Relaxed surfaces of Co15Pt56Ir (Cm)

Miller indices refer to the conventional cell with roughly a = 9.5 Å, b = 16.5 Å, c = 13.4 Å, beta = 90.0°. A slab's termination, or an adsorbate's site, needn't be the most stable one. Unless it was free, the lattice is the bulk crystal's, which may come from another functional.

A (001) slab (15 Co, 1 Ir and 56 Pt atoms, net moment 50.2 μB), relaxed in r2SCAN with the first 36 atoms held:
72
Lattice="9.4976 0 0 4.7488 8.223 0 0 0 25.4872" pbc="T T F"
Pt 1.574 0 5.945
Pt 6.32 0 5.943
Pt 8.723 1.355 5.947
Pt 1.601 2.759 5.938
Pt 6.35 5.464 5.938
Pt 3.974 6.868 5.947
Pt 3.99 1.364 5.952
Pt 6.335 2.764 5.954
Pt 3.948 4.095 5.954
Pt 8.697 4.128 5.954
Pt 11.084 5.459 5.954
Pt 8.738 6.859 5.952
Co 0.004 0 8.097
Co 4.759 0 8.123
Co 4.759 2.743 8.108
Co 2.387 4.117 8.126
Co 7.136 4.106 8.126
Co 9.508 5.48 8.108
Pt 2.453 1.384 8.182
Pt 7.087 1.427 8.19
Pt 9.483 2.805 8.186
Pt 4.734 5.418 8.186
Pt 7.202 6.839 8.182
Pt 11.836 6.796 8.19
Co 3.2 0 10.265
Pt 7.914 0 10.326
Pt 0.809 1.373 10.321
Pt 5.507 1.352 10.315
Pt 3.177 2.785 10.313
Co 7.915 2.774 10.288
Pt 5.579 4.09 10.315
Pt 10.328 4.133 10.315
Co 3.167 5.449 10.288
Pt 7.926 5.438 10.313
Pt 5.558 6.85 10.321
Pt 10.255 6.871 10.315
Pt 1.595 0 12.538
Pt 8.718 1.374 12.533
Pt 6.336 2.752 12.549
Pt 11.084 5.47 12.549
Pt 3.969 6.849 12.533
Co 6.335 0 12.574
Pt 3.98 1.363 12.555
Co 1.591 2.744 12.575
Pt 3.948 4.098 12.552
Pt 8.697 4.125 12.552
Co 6.34 5.479 12.575
Pt 8.729 6.86 12.555
Pt 7.128 1.365 14.742
Pt 9.512 2.737 14.744
Pt 4.763 5.486 14.744
Pt 11.877 6.858 14.742
Co 0.002 0 14.808
Pt 4.768 0 14.773
Pt 2.375 1.379 14.755
Co 4.759 2.745 14.849
Pt 2.38 4.105 14.761
Pt 7.129 4.118 14.761
Co 9.508 5.478 14.849
Pt 7.124 6.844 14.755
Ir 3.173 0 16.984
Pt 7.942 0 17.027
Pt 0.804 1.35 17.031
Pt 5.531 1.374 17.038
Pt 3.186 2.725 17.038
Pt 5.54 4.099 17.036
Pt 10.289 4.124 17.036
Pt 7.935 5.498 17.038
Pt 10.28 6.849 17.038
Pt 5.553 6.873 17.031
Pt 7.924 2.74 17.096
Pt 3.175 5.483 17.096

A (001) slab (15 Co, 1 Ir and 56 Pt atoms, net moment 50.1 μB), relaxed in r2SCAN with the first 36 atoms held:
72
Lattice="9.4976 0 0 4.7488 8.223 0 0 0 25.4872" pbc="T T F"
Pt 5.531 1.374 5.949
Pt 3.187 2.725 5.949
Pt 7.925 2.74 5.887
Pt 3.176 5.483 5.887
Pt 7.936 5.498 5.949
Pt 10.28 6.849 5.949
Ir 3.174 0 6.001
Pt 7.943 0 5.959
Pt 0.806 1.35 5.955
Pt 5.541 4.099 5.952
Pt 10.29 4.124 5.952
Pt 5.554 6.873 5.955
Co 4.76 2.745 8.138
Co 9.509 5.478 8.138
Co 0.003 0 8.178
Pt 4.769 0 8.214
Pt 2.376 1.38 8.231
Pt 7.129 1.365 8.242
Pt 9.514 2.736 8.242
Pt 2.382 4.106 8.227
Pt 7.131 4.117 8.227
Pt 4.765 5.487 8.242
Pt 7.125 6.843 8.231
Pt 11.878 6.858 8.242
Pt 1.597 0 10.447
Co 6.341 0 10.41
Pt 3.975 1.363 10.434
Co 1.592 2.743 10.413
Pt 6.338 2.747 10.437
Pt 3.956 4.102 10.433
Pt 8.705 4.121 10.433
Co 6.34 5.48 10.413
Pt 11.087 5.476 10.437
Pt 8.724 6.86 10.434
Pt 8.714 1.375 10.455
Pt 3.965 6.848 10.455
Co 3.215 0 12.719
Pt 7.914 0 12.659
Pt 5.495 1.347 12.673
Pt 0.81 1.382 12.656
Pt 3.18 2.798 12.673
Co 7.907 2.776 12.719
Pt 5.594 4.075 12.675
Pt 10.343 4.148 12.675
Co 3.158 5.447 12.719
Pt 7.929 5.425 12.673
Pt 5.558 6.841 12.656
Pt 10.244 6.876 12.673
Pt 2.451 1.383 14.798
Pt 7.086 1.422 14.798
Pt 9.487 2.805 14.799
Pt 4.739 5.418 14.799
Pt 7.2 6.84 14.798
Pt 11.835 6.801 14.798
Co 0.008 0 14.885
Co 4.762 0 14.869
Co 4.759 2.742 14.88
Co 2.387 4.114 14.868
Co 7.135 4.109 14.868
Co 9.508 5.481 14.88
Pt 1.574 0 17.039
Pt 3.989 1.364 17.034
Pt 8.725 1.354 17.038
Pt 6.336 2.764 17.034
Pt 3.95 4.096 17.034
Pt 8.699 4.127 17.034
Pt 11.085 5.459 17.034
Pt 3.976 6.869 17.038
Pt 8.738 6.859 17.034
Pt 6.319 0 17.05
Pt 1.604 2.76 17.05
Pt 6.353 5.462 17.05

A (001) slab with H2O added as an adsorbate (15 Co, 2 H, 1 Ir, 1 O and 56 Pt atoms, net moment 48.4 μB), relaxed in r2SCAN with the first 36 atoms held:
75
Lattice="4.7488 8.223 0 -4.7488 8.223 0 0 0 25.4872" pbc="T T F"
Pt -0.775 1.355 5.947
Pt -3.147 5.464 5.938
Pt -3.175 8.223 5.945
Pt 1.571 8.223 5.943
Pt -3.147 10.982 5.938
Pt -0.775 15.091 5.947
Pt -0.8 4.128 5.954
Pt 1.587 5.459 5.954
Pt -0.759 6.859 5.952
Pt -0.759 9.587 5.952
Pt 1.587 10.987 5.954
Pt -0.8 12.318 5.954
Co -2.362 4.106 8.126
Co 0.011 5.48 8.108
Co -4.745 8.223 8.097
Co 0.011 8.223 8.123
Co 0.011 10.966 8.108
Co -2.362 12.34 8.126
Pt -0.014 2.805 8.186
Pt -2.295 6.839 8.182
Pt 2.338 6.796 8.19
Pt -2.295 9.607 8.182
Pt 2.338 9.65 8.19
Pt -0.014 13.641 8.186
Co -1.582 2.774 10.288
Pt 0.83 4.133 10.315
Pt -1.572 5.438 10.313
Pt -3.94 6.85 10.321
Pt 0.758 6.871 10.315
Co -1.549 8.223 10.265
Pt 3.165 8.223 10.326
Pt -3.94 9.596 10.321
Pt 0.758 9.575 10.315
Pt -1.572 11.008 10.313
Pt 0.83 12.313 10.315
Co -1.582 13.671 10.288
Pt -0.779 1.373 12.534
Pt -0.797 4.126 12.549
Pt 1.587 5.472 12.548
Pt -3.151 8.223 12.547
Pt 1.587 10.974 12.548
Pt -0.797 12.32 12.549
Pt -0.779 15.073 12.534
Co -3.155 5.477 12.574
Pt -0.768 6.863 12.565
Co 1.59 8.223 12.573
Pt -0.768 9.583 12.565
Co -3.155 10.969 12.574
Pt 0.02 2.741 14.736
Pt 2.38 6.861 14.737
Pt 2.38 9.585 14.737
Pt 0.02 13.705 14.736
Pt -2.369 4.118 14.755
Co 0.013 5.479 14.847
Pt -2.369 6.847 14.768
Co -4.741 8.223 14.802
Pt 0.014 8.223 14.794
Pt -2.369 9.599 14.768
Co 0.013 10.967 14.847
Pt -2.369 12.328 14.755
Pt 0.798 4.119 17.035
Pt -1.554 5.481 17.037
Pt 0.8 6.837 17.033
Pt -3.956 6.867 17.029
Ir -1.564 8.223 17.042
Pt 3.194 8.223 17.024
Pt -3.956 9.579 17.029
Pt 0.8 9.609 17.033
Pt -1.554 10.965 17.037
Pt 0.798 12.327 17.035
Pt -1.568 2.74 17.091
Pt -1.568 13.706 17.091
O -1.649 8.223 19.236
H -2.205 7.451 19.422
H -2.205 8.995 19.422

A (001) slab with NH3 added as an adsorbate (15 Co, 3 H, 1 Ir, 1 N and 56 Pt atoms, net moment 48.3 μB), relaxed in r2SCAN with the first 36 atoms held:
76
Lattice="4.7488 8.223 0 -4.7488 8.223 0 0 0 25.4872" pbc="T T F"
Pt -0.775 1.355 5.947
Pt -3.147 5.464 5.938
Pt -3.175 8.223 5.945
Pt 1.571 8.223 5.943
Pt -3.147 10.982 5.938
Pt -0.775 15.091 5.947
Pt -0.8 4.128 5.954
Pt 1.587 5.459 5.954
Pt -0.759 6.859 5.952
Pt -0.759 9.587 5.952
Pt 1.587 10.987 5.954
Pt -0.8 12.318 5.954
Co -2.362 4.106 8.126
Co 0.011 5.48 8.108
Co -4.745 8.223 8.097
Co 0.011 8.223 8.123
Co 0.011 10.966 8.108
Co -2.362 12.34 8.126
Pt -0.014 2.805 8.186
Pt -2.295 6.839 8.182
Pt 2.338 6.796 8.19
Pt -2.295 9.607 8.182
Pt 2.338 9.65 8.19
Pt -0.014 13.641 8.186
Co -1.582 2.774 10.288
Pt 0.83 4.133 10.315
Pt -1.572 5.438 10.313
Pt -3.94 6.85 10.321
Pt 0.758 6.871 10.315
Co -1.549 8.223 10.265
Pt 3.165 8.223 10.326
Pt -3.94 9.596 10.321
Pt 0.758 9.575 10.315
Pt -1.572 11.008 10.313
Pt 0.83 12.313 10.315
Co -1.582 13.671 10.288
Pt -0.779 1.372 12.533
Pt 1.587 5.47 12.549
Pt -3.15 8.223 12.549
Pt 1.587 10.975 12.549
Pt -0.779 15.073 12.533
Pt -0.797 4.125 12.551
Co -3.158 5.475 12.571
Pt -0.77 6.861 12.565
Co 1.592 8.223 12.57
Pt -0.77 9.584 12.565
Co -3.158 10.97 12.571
Pt -0.797 12.321 12.551
Pt 0.018 2.739 14.739
Pt 2.379 6.861 14.738
Pt 2.379 9.584 14.738
Pt 0.018 13.707 14.739
Pt -2.371 4.119 14.755
Co 0.01 5.48 14.842
Pt -2.367 6.85 14.771
Co -4.741 8.223 14.798
Pt 0.013 8.222 14.79
Pt -2.367 9.595 14.772
Co 0.01 10.965 14.842
Pt -2.371 12.326 14.756
Pt 0.794 4.119 17.034
Pt -1.557 5.479 17.032
Pt 0.797 6.836 17.034
Pt -3.96 6.867 17.024
Pt 3.189 8.222 17.024
Pt -3.96 9.578 17.024
Pt 0.797 9.609 17.034
Pt -1.557 10.965 17.033
Pt 0.794 12.325 17.034
Pt -1.573 2.739 17.095
Ir -1.574 8.222 17.091
Pt -1.573 13.706 17.095
N -1.588 8.22 19.187
H -2.012 7.362 19.526
H -0.638 8.283 19.537
H -2.122 9.012 19.529
